Relaxed structures from a DFT study of these cases, among others:
- the reaction AlH* + F* + H2(g) → AlH2* + HF(g) at a top Al atom (originally bonded to 2 O and 2 F) on amorphous Al2O3 with 7.2 F per nm²
- the reaction AlH2* + F* → Al vacancy + AlH2F(g) at a top Al atom (originally bonded to 2 O and 2 F) on amorphous Al2O3 with 7.2 F per nm²
- the reaction Al* + 3 F* → Al vacancy + AlF3(g) at a top Al atom (originally bonded to 2 O and 2 F) on amorphous Al2O3 with 7.2 F per nm²
- the reaction Al* + 3 F* + 2 H2(g) → Al vacancy + AlH2F(g) + 2 HF(g) at a top Al atom (originally bonded to 2 O and 2 F) on amorphous Al2O3 with 7.2 F per nm²
- gaseous AlH2F
- the reaction AlH* + F* + SiH4(g) → AlH2* + SiH3F(g) at a top Al atom (originally bonded to 2 O and 2 F) on amorphous Al2O3 with 7.2 F per nm²
- the reaction Al* + 3 F* + 2 SiH4(g) → Al vacancy + AlH2F(g) + 2 SiH3F(g) at a top Al atom (originally bonded to 2 O and 2 F) on amorphous Al2O3 with 7.2 F per nm²
- a top Al atom (originally bonded to 2 O and 2 F) carrying 1 H (the surface has 1 F fewer) on amorphous Al2O3 with 7.2 F per nm²

They can include metastable forms and reference structures, such as a clean host or a free molecule. Learned potentials proposed many of the starting structures, and made any amorphous part.

A slab (Al36F6H8O53), relaxed in r2SCAN+rVV10 with the first 52 atoms held:
103
Lattice="10.3634 0 0 -0.0736 10.699 0 0 0 30" pbc="T T F"
H 0.559 4.656 6
H 9.607 0.713 6.199
H 5.632 10.403 6.731
O 0.467 5.129 6.829
O 9.748 10.666 6.761
H 9.216 6.821 7.071
O 5.081 10.394 7.52
H 5.85 3.325 7.611
H 1.074 0.032 7.696
O 8.667 6.339 7.703
O 9.895 2.857 7.856
O 7.309 9.059 7.923
O 7.394 1.112 8.008
O 5.21 2.731 8.013
O 2.407 3.369 8.13
Al 9.449 4.684 8.081
Al 1.776 5.05 8.104
O 2.843 6.349 8.106
Al 8.641 10.293 8.097
O 1.708 0.529 8.281
Al 1.059 2.227 8.485
Al 5.694 1.061 8.626
O 7.882 4.029 8.639
O 9.609 8.793 8.656
Al 8.473 2.212 8.85
Al 5.698 9.097 8.78
Al 8.071 7.672 8.858
O 3.776 9.044 9.201
Al 3.864 3.176 9.336
O 0.419 4.942 9.326
O 9.387 0.712 9.424
Al 3.141 7.388 9.432
O 4.031 1.361 9.509
O 6.329 7.542 9.528
Al 2.936 10.63 9.5
O 5.972 10.427 9.972
Al 6.879 4.149 10.114
O 0.801 2.328 10.245
O 5.134 4.168 10.174
Al 10.305 8.272 10.16
O 1.593 7.613 10.329
O 9.011 7.104 10.36
O 7.605 2.534 10.503
O 2.728 4.054 10.619
Al 0.226 0.58 10.739
O 4.096 6.629 10.674
Al 0.954 4.024 10.781
O 1.936 10.629 10.955
O 7.274 5.504 11.122
Al 5.875 6.843 11.183
O 9.971 9.604 11.252
Al 4.009 4.947 11.604
Al 5.917 10.098 11.646
Al 8.888 5.885 11.682
O 10.034 4.479 11.909
Al 1.981 7.345 12.043
Al 8.07 1.85 12.081
O 9.789 1.306 12.216
O 6.343 8.444 12.212
O 2.363 5.747 12.42
O 4.428 10.568 12.536
O 6.953 0.563 12.55
O 5.285 5.873 12.576
O 0.319 7.506 12.714
Al 2.6 10.454 12.688
Al 10.039 9.19 12.943
O 2.347 1.572 13.142
O 2.777 8.571 13.066
O 8.014 3.179 13.223
O 3.732 3.966 13.186
Al 0.634 1.333 13.546
O 8.7 5.881 13.501
O 0.881 10.289 13.602
Al 9.601 4.122 13.763
Al 5.502 0.5 13.918
Al 7.025 8.577 13.947
O 8.766 8.605 13.921
Al 2.427 4.952 14.031
O 5.464 2.247 14.11
Al 3.641 2.446 14.069
Al 5.196 5.905 14.288
Al 10.138 6.802 14.32
O 0.665 5.201 14.378
O 10.309 2.54 14.567
Al 6.918 3.1 14.642
Al 2.854 7.925 14.743
O 3.507 6.269 14.794
O 6.501 7.097 14.76
O 6.388 10.017 14.811
F 3.893 0.728 14.866
O 6.225 4.689 15.052
Al 7.713 5.759 15.087
F 2.679 3.446 15.225
F 1.144 7.708 15.176
O 8.631 4.223 15.438
O 7.686 1.833 15.691
F 9.064 6.739 15.791
F 3.641 8.925 15.768
Al 9.243 2.653 16.01
Al 7.312 0.125 16.274
H 8.679 10.151 16.409
H 6.243 0.211 17.433
F 9.937 2.415 17.472

A slab (Al36F6H8O53), relaxed in r2SCAN+rVV10 with the first 52 atoms held:
103
Lattice="10.3634 0 0 -0.0736 10.699 0 0 0 30" pbc="T T F"
H 0.559 4.656 6
H 9.607 0.713 6.199
H 5.632 10.403 6.731
O 0.467 5.129 6.829
O 9.748 10.666 6.761
H 9.216 6.821 7.071
O 5.081 10.394 7.52
H 5.85 3.325 7.611
H 1.074 0.032 7.696
O 8.667 6.339 7.703
O 9.895 2.857 7.856
O 7.309 9.059 7.923
O 7.394 1.112 8.008
O 5.21 2.731 8.013
O 2.407 3.369 8.13
Al 9.449 4.684 8.081
Al 1.776 5.05 8.104
O 2.843 6.349 8.106
Al 8.641 10.293 8.097
O 1.708 0.529 8.281
Al 1.059 2.227 8.485
Al 5.694 1.061 8.626
O 7.882 4.029 8.639
O 9.609 8.793 8.656
Al 8.473 2.212 8.85
Al 5.698 9.097 8.78
Al 8.071 7.672 8.858
O 3.776 9.044 9.201
Al 3.864 3.176 9.336
O 0.419 4.942 9.326
O 9.387 0.712 9.424
Al 3.141 7.388 9.432
O 4.031 1.361 9.509
O 6.329 7.542 9.528
Al 2.936 10.63 9.5
O 5.972 10.427 9.972
Al 6.879 4.149 10.114
O 0.801 2.328 10.245
O 5.134 4.168 10.174
Al 10.305 8.272 10.16
O 1.593 7.613 10.329
O 9.011 7.104 10.36
O 7.605 2.534 10.503
O 2.728 4.054 10.619
Al 0.226 0.58 10.739
O 4.096 6.629 10.674
Al 0.954 4.024 10.781
O 1.936 10.629 10.955
O 7.274 5.504 11.122
Al 5.875 6.843 11.183
O 9.971 9.604 11.252
Al 4.009 4.947 11.604
Al 5.917 10.099 11.647
Al 8.889 5.885 11.682
O 10.034 4.479 11.909
Al 1.981 7.344 12.042
Al 8.072 1.85 12.081
O 9.791 1.306 12.217
O 6.343 8.444 12.211
O 2.363 5.747 12.42
O 4.429 10.567 12.542
O 6.956 0.561 12.55
O 5.285 5.873 12.576
O 0.319 7.504 12.712
Al 2.599 10.453 12.687
Al 10.04 9.188 12.942
O 2.348 1.567 13.148
O 2.777 8.57 13.064
O 8.016 3.179 13.223
O 3.731 3.965 13.186
O 8.699 5.88 13.501
Al 0.634 1.33 13.55
O 0.881 10.286 13.602
Al 9.601 4.122 13.763
Al 5.506 0.502 13.922
Al 7.026 8.576 13.944
O 8.767 8.598 13.918
Al 2.426 4.952 14.031
O 5.467 2.249 14.104
Al 3.643 2.446 14.07
Al 5.195 5.907 14.288
Al 10.135 6.803 14.319
O 0.664 5.202 14.378
O 10.307 2.539 14.569
Al 6.918 3.104 14.641
Al 2.852 7.925 14.741
O 3.506 6.27 14.794
O 6.5 7.098 14.76
O 6.398 10.019 14.811
F 3.902 0.735 14.877
O 6.224 4.69 15.052
Al 7.712 5.76 15.087
F 2.68 3.448 15.226
F 1.143 7.709 15.175
O 8.631 4.225 15.437
O 7.68 1.84 15.695
F 9.062 6.739 15.792
F 3.642 8.927 15.762
Al 9.241 2.654 16.011
Al 7.352 0.119 16.261
H 8.746 10.192 16.333
H 6.331 0.146 17.464
F 9.932 2.422 17.475

A slab (Al36F6H8O53), relaxed in r2SCAN+rVV10 with the first 52 atoms held:
103
Lattice="10.3634 0 0 -0.0736 10.699 0 0 0 30" pbc="T T F"
H 0.559 4.656 6
H 9.607 0.713 6.199
H 5.632 10.403 6.731
O 0.467 5.129 6.829
O 9.748 10.666 6.761
H 9.216 6.821 7.071
O 5.081 10.394 7.52
H 5.85 3.325 7.611
H 1.074 0.032 7.696
O 8.667 6.339 7.703
O 9.895 2.857 7.856
O 7.309 9.059 7.923
O 7.394 1.112 8.008
O 5.21 2.731 8.013
O 2.407 3.369 8.13
Al 9.449 4.684 8.081
Al 1.776 5.05 8.104
O 2.843 6.349 8.106
Al 8.641 10.293 8.097
O 1.708 0.529 8.281
Al 1.059 2.227 8.485
Al 5.694 1.061 8.626
O 7.882 4.029 8.639
O 9.609 8.793 8.656
Al 8.473 2.212 8.85
Al 5.698 9.097 8.78
Al 8.071 7.672 8.858
O 3.776 9.044 9.201
Al 3.864 3.176 9.336
O 0.419 4.942 9.326
O 9.387 0.712 9.424
Al 3.141 7.388 9.432
O 4.031 1.361 9.509
O 6.329 7.542 9.528
Al 2.936 10.63 9.5
O 5.972 10.427 9.972
Al 6.879 4.149 10.114
O 0.801 2.328 10.245
O 5.134 4.168 10.174
Al 10.305 8.272 10.16
O 1.593 7.613 10.329
O 9.011 7.104 10.36
O 7.605 2.534 10.503
O 2.728 4.054 10.619
Al 0.226 0.58 10.739
O 4.096 6.629 10.674
Al 0.954 4.024 10.781
O 1.936 10.629 10.955
O 7.274 5.504 11.122
Al 5.875 6.843 11.183
O 9.971 9.604 11.252
Al 4.009 4.947 11.604
Al 8.889 5.89 11.678
Al 5.911 10.12 11.65
O 10.036 4.494 11.905
Al 1.981 7.337 12.04
Al 8.091 1.859 12.081
O 9.799 1.293 12.23
O 6.343 8.449 12.194
O 2.365 5.739 12.42
O 6.955 0.586 12.538
O 5.287 5.87 12.577
O 4.436 10.573 12.574
O 0.315 7.504 12.707
Al 2.591 10.451 12.693
Al 10.035 9.187 12.94
O 2.813 8.544 13.047
O 2.319 1.526 13.244
O 8.031 3.184 13.233
O 3.725 3.951 13.186
O 8.698 5.894 13.499
O 0.93 10.219 13.572
Al 0.558 1.251 13.655
Al 9.623 4.148 13.747
Al 5.526 0.514 13.945
Al 7.02 8.532 13.898
O 8.768 8.581 13.94
Al 2.424 4.946 14.034
O 5.48 2.262 14.113
Al 3.635 2.436 14.091
Al 5.187 5.887 14.288
Al 10.138 6.82 14.322
O 0.671 5.239 14.383
O 0.001 2.64 14.547
Al 6.932 3.114 14.648
Al 2.866 7.918 14.723
H 9.41 0.294 14.835
O 3.506 6.258 14.798
O 6.486 7.094 14.751
O 6.527 10.043 14.759
F 3.969 0.731 14.941
O 6.231 4.693 15.064
Al 7.713 5.773 15.086
F 1.154 7.733 15.174
F 2.706 3.466 15.252
O 8.64 4.259 15.445
Al 7.995 0.085 15.692
O 7.714 1.872 15.729
F 3.692 8.91 15.731
F 9.058 6.761 15.795
Al 9.298 2.715 15.987
H 8.112 10.032 17.057
F 10.007 2.384 17.426

A slab (Al36F6H8O53), relaxed in r2SCAN+rVV10 with the first 52 atoms held:
103
Lattice="10.3634 0 0 -0.0736 10.699 0 0 0 30" pbc="T T F"
H 0.559 4.656 6
H 9.607 0.713 6.199
H 5.632 10.403 6.731
O 0.467 5.129 6.829
O 9.748 10.666 6.761
H 9.216 6.821 7.071
O 5.081 10.394 7.52
H 5.85 3.325 7.611
H 1.074 0.032 7.696
O 8.667 6.339 7.703
O 9.895 2.857 7.856
O 7.309 9.059 7.923
O 7.394 1.112 8.008
O 5.21 2.731 8.013
O 2.407 3.369 8.13
Al 9.449 4.684 8.081
Al 1.776 5.05 8.104
O 2.843 6.349 8.106
Al 8.641 10.293 8.097
O 1.708 0.529 8.281
Al 1.059 2.227 8.485
Al 5.694 1.061 8.626
O 7.882 4.029 8.639
O 9.609 8.793 8.656
Al 8.473 2.212 8.85
Al 5.698 9.097 8.78
Al 8.071 7.672 8.858
O 3.776 9.044 9.201
Al 3.864 3.176 9.336
O 0.419 4.942 9.326
O 9.387 0.712 9.424
Al 3.141 7.388 9.432
O 4.031 1.361 9.509
O 6.329 7.542 9.528
Al 2.936 10.63 9.5
O 5.972 10.427 9.972
Al 6.879 4.149 10.114
O 0.801 2.328 10.245
O 5.134 4.168 10.174
Al 10.305 8.272 10.16
O 1.593 7.613 10.329
O 9.011 7.104 10.36
O 7.605 2.534 10.503
O 2.728 4.054 10.619
Al 0.226 0.58 10.739
O 4.096 6.629 10.674
Al 0.954 4.024 10.781
O 1.936 10.629 10.955
O 7.274 5.504 11.122
Al 5.875 6.843 11.183
O 9.971 9.604 11.252
Al 4.009 4.947 11.604
Al 8.889 5.875 11.676
Al 5.939 10.17 11.749
O 10.04 4.473 11.92
Al 8.134 1.82 12.043
Al 1.953 7.296 12.015
O 9.868 1.352 12.2
O 6.33 8.415 12.206
O 7.246 0.427 12.43
O 2.378 5.717 12.44
O 5.291 5.858 12.554
Al 2.595 10.45 12.646
O 0.308 7.493 12.703
O 4.423 10.517 12.801
Al 10.042 9.195 12.939
O 2.752 8.546 12.968
O 2.363 1.605 13.054
O 7.996 3.12 13.242
O 3.827 3.999 13.266
Al 0.673 1.353 13.52
O 8.697 5.852 13.5
O 0.9 10.297 13.601
Al 9.608 4.121 13.779
Al 7.056 8.465 13.887
O 8.822 8.549 13.979
Al 3.6 2.436 14.06
Al 2.424 4.966 14.065
O 5.33 1.945 14.258
Al 5.205 5.77 14.254
Al 10.104 6.834 14.323
O 0.67 5.247 14.389
Al 6.799 2.885 14.543
Al 4.992 0.142 14.584
O 10.336 2.536 14.561
Al 2.918 7.927 14.613
O 6.509 6.984 14.743
O 6.435 9.886 14.743
O 3.547 6.287 14.808
O 6.247 4.534 14.992
F 3.411 0.832 15.121
Al 7.72 5.658 15.08
F 2.609 3.472 15.201
F 1.242 7.762 15.159
F 3.907 9.12 15.309
O 8.723 4.231 15.483
O 7.713 1.771 15.674
F 9.051 6.72 15.798
Al 9.251 2.641 15.987
Al 7.092 0.154 16.161
H 5.487 0.496 16.408
H 7.929 10.105 17.198
F 9.925 2.265 17.436
